Relaxed point defects in UCo2B2 (I4/mmm)

Each is one defect in a periodic cell, named by the atoms that it adds and removes. Nearby atoms may have rearranged, and its site needn't be the most stable one. Unless it was free, the lattice is the bulk crystal's, which may come from another functional.

Cu in place of one U atom (B32Co32CuU15, net moment 2.7 μB), relaxed in r2SCAN:
80
Lattice="7.0778 7.0778 0 -3.5389 -3.5389 9.1913 10.6166 -3.5387 0" pbc="T T T"
U 3.52 -0.009 0.001
U 7.08 -0.001 0.001
U 10.609 -0.021 0.001
Cu 0.42 0.415 0.001
U 3.543 3.542 0.001
U 10.617 3.54 0.001
U 14.218 3.528 0.001
U 7.068 3.6 0.001
B 5.314 -1.775 1.307
B 8.84 -1.762 1.294
B 1.757 1.756 1.284
B 5.304 1.772 1.316
B 8.843 1.774 1.307
B 12.39 1.764 1.316
B 5.295 5.294 1.343
B 8.856 5.3 1.294
Co 8.866 -3.537 2.271
Co 3.539 -1.777 2.285
Co 7.08 -1.766 2.29
Co 10.603 -1.8 2.265
Co 1.74 -0.015 2.265
Co 5.305 -0.001 2.282
Co 8.84 -0.001 2.285
Co 12.385 -0.015 2.281
Co 3.525 1.767 2.281
Co 7.076 1.774 2.281
Co 10.617 1.765 2.282
Co 14.154 1.759 2.304
Co 5.299 3.536 2.304
Co 8.852 3.54 2.289
Co 12.391 3.535 2.281
Co 7.081 5.326 2.271
B 7.093 -3.539 3.227
B 3.518 -0.003 3.221
B 10.614 -0.022 3.221
B 7.079 3.553 3.227
B -0.005 -0.006 3.278
B 7.074 0.004 3.257
B 3.528 3.527 3.276
B 10.622 3.534 3.257
U 1.768 -1.774 4.607
U 5.308 -1.771 4.597
U 8.844 -1.772 4.607
U 1.764 1.763 4.592
U 5.307 1.765 4.587
U 8.847 1.768 4.597
U 12.383 1.767 4.587
U 5.303 5.302 4.602
B 3.535 -3.535 5.936
B -0.011 -0.012 5.917
B 7.083 -0.005 5.937
B 3.534 3.533 5.916
B 7.076 -3.561 5.972
B 3.54 0.014 5.966
B 10.632 0 5.966
B 7.057 3.535 5.972
Co 7.064 -5.339 6.929
Co 8.846 -3.554 6.913
Co 1.766 -3.54 6.912
Co 5.302 -3.54 6.908
Co -0.014 -1.772 6.913
Co 3.537 -1.765 6.912
Co 7.078 -1.774 6.912
Co 10.615 -1.78 6.889
Co 1.76 -0.003 6.889
Co 5.313 0.001 6.904
Co 8.853 -0.004 6.912
Co 12.405 0.002 6.923
Co 3.542 1.787 6.923
Co 7.078 1.762 6.909
Co 10.619 1.773 6.904
Co 5.279 3.524 6.928
B 5.301 -5.301 7.899
B -1.782 -1.783 7.909
B 1.765 -1.767 7.878
B 5.304 -1.765 7.887
B 8.851 -1.775 7.878
B 1.756 1.755 7.85
B 5.317 1.761 7.9
B 8.853 1.764 7.887

Cu in place of one Co atom (B32Co31CuU16), relaxed in r2SCAN:
80
Lattice="7.0778 7.0778 0 -3.5389 -3.5389 9.1913 10.6166 -3.5387 0" pbc="T T T"
U 7.078 3.536 0.001
U 10.617 3.542 0.001
B 8.787 -1.77 1.248
B 1.83 1.77 1.248
B 5.308 -1.77 1.326
B 5.309 1.77 1.326
B 8.851 1.767 1.329
B 12.382 1.766 1.333
B 5.313 5.312 1.333
B 8.844 5.311 1.329
Co 8.859 -3.527 2.298
Co 3.537 -1.768 2.298
Co 7.084 -1.77 2.287
Cu 10.617 -1.769 2.298
Co 1.759 0.01 2.298
Co 5.308 0 2.296
Co 8.858 -0.01 2.298
Co 12.374 -0.011 2.298
Co 3.533 1.771 2.287
Co 7.079 1.768 2.298
Co 10.618 1.764 2.308
Co 14.156 1.77 2.298
Co 5.308 3.539 2.298
Co 8.847 3.539 2.3
Co 12.386 3.539 2.298
Co 7.077 5.314 2.308
B 7.082 -3.535 3.263
B 0 -0.061 3.348
B 3.536 0.004 3.267
B 7.08 -0.004 3.267
B 10.617 0.061 3.348
B 3.535 3.535 3.263
B 7.077 3.539 3.269
B 10.617 3.539 3.269
U 1.778 -1.775 4.598
U 5.305 -1.769 4.595
U 8.832 -1.768 4.619
U 1.785 1.768 4.619
U 5.311 1.769 4.595
U 8.839 1.775 4.598
U 12.397 1.776 4.6
U 15.914 1.763 4.6
B 3.541 -3.542 5.924
B 7.075 -3.541 5.933
B -0.002 -0.006 5.895
B 3.543 -0.004 5.919
B 7.074 0.004 5.919
B 10.619 0.006 5.895
B 3.542 3.541 5.933
B 7.076 3.542 5.924
Co 7.078 -5.308 6.909
Co 1.769 -3.539 6.893
Co 5.307 -3.54 6.904
Co 8.849 -3.54 6.893
Co -0.002 -1.768 6.893
Co 3.538 -1.77 6.893
Co 7.073 -1.765 6.893
Co 10.617 -1.769 6.878
Co 1.768 -0.001 6.883
Co 5.308 0 6.893
Co 8.848 0.001 6.883
Co 12.384 0.002 6.893
Co 3.543 1.765 6.893
Co 7.078 1.77 6.893
Co 10.618 1.768 6.893
Co 5.309 3.54 6.904
B 5.302 -5.31 7.892
B -1.763 -1.767 7.892
B 1.766 -1.767 7.863
B 5.304 -1.765 7.868
B 8.849 -1.767 7.854
B 1.767 1.767 7.854
B 5.312 1.765 7.868
B 8.85 1.767 7.863
U 0.006 -3.547 9.189
U 3.533 -3.53 9.189
U 7.076 -3.523 9.168
U 10.623 -3.528 9.187
U 10.61 -0.011 9.187
U 3.541 3.523 9.168

Cu in place of one B atom (B31Co32CuU16, net moment 0.2 μB), relaxed in r2SCAN:
80
Lattice="7.0778 7.0778 0 -3.5389 -3.5389 9.1913 10.6166 -3.5387 0" pbc="T T T"
U 0 0 0.012
U 3.543 0.002 0.001
U 7.074 0.004 0
U 10.618 0.004 0.001
U 7.076 3.535 0.001
U 10.621 3.535 0
U 14.152 3.538 0.001
B 5.308 -1.769 1.312
B 8.838 -1.76 1.305
B 1.775 1.775 1.305
B 5.306 1.772 1.31
B 8.847 1.77 1.312
B 12.389 1.767 1.31
B 5.303 5.303 1.305
B 8.857 5.299 1.305
Co 8.794 -3.537 2.212
Co 10.614 -1.716 2.212
Co 1.823 -0.002 2.212
Co 7.08 5.255 2.212
Co 3.554 -1.784 2.286
Co 7.063 -1.754 2.286
Co 5.302 0.006 2.285
Co 8.832 0.015 2.286
Co 12.394 0.007 2.281
Co 3.546 1.778 2.281
Co 7.072 1.776 2.285
Co 10.622 1.764 2.285
Co 14.148 1.761 2.281
Co 5.3 3.532 2.281
Co 8.862 3.524 2.286
Co 12.392 3.533 2.285
B 7.086 -3.539 3.24
B 3.531 0 3.24
B 7.066 0.012 3.249
B 10.617 -0.008 3.24
B 3.539 3.539 3.234
B 7.077 3.547 3.24
B 10.628 3.527 3.249
Cu 0 0 3.726
U 1.819 -1.819 4.606
U 5.308 -1.769 4.59
U 8.797 -1.719 4.606
U 1.82 1.82 4.61
U 5.309 1.769 4.592
U 8.847 1.77 4.59
U 12.386 1.77 4.592
U 5.258 5.258 4.61
B 3.546 -3.546 5.94
B 7.08 -3.541 5.936
B 0 0 5.871
B 3.537 0.002 5.936
B 7.07 0.008 5.94
B 10.619 -0.002 5.936
B 7.076 3.541 5.936
B 3.539 3.539 5.96
Co 7.074 -5.307 6.915
Co 1.77 -3.543 6.905
Co 5.309 -3.539 6.904
Co 8.846 -3.539 6.896
Co 0 -1.771 6.896
Co 3.543 -1.77 6.905
Co 7.074 -1.768 6.905
Co 10.617 -1.768 6.896
Co 1.771 0 6.896
Co 5.307 0 6.904
Co 8.846 0.004 6.905
Co 12.385 0.004 6.915
Co 3.543 1.769 6.915
Co 7.077 1.771 6.904
Co 10.617 1.769 6.904
Co 5.309 3.535 6.915
B 5.303 -5.303 7.889
B -1.764 -1.764 7.876
B 1.765 -1.765 7.866
B 5.308 -1.769 7.879
B 8.851 -1.774 7.866
B 1.764 1.764 7.876
B 5.313 1.765 7.889
B 8.847 1.77 7.879
U 0 0 9.18
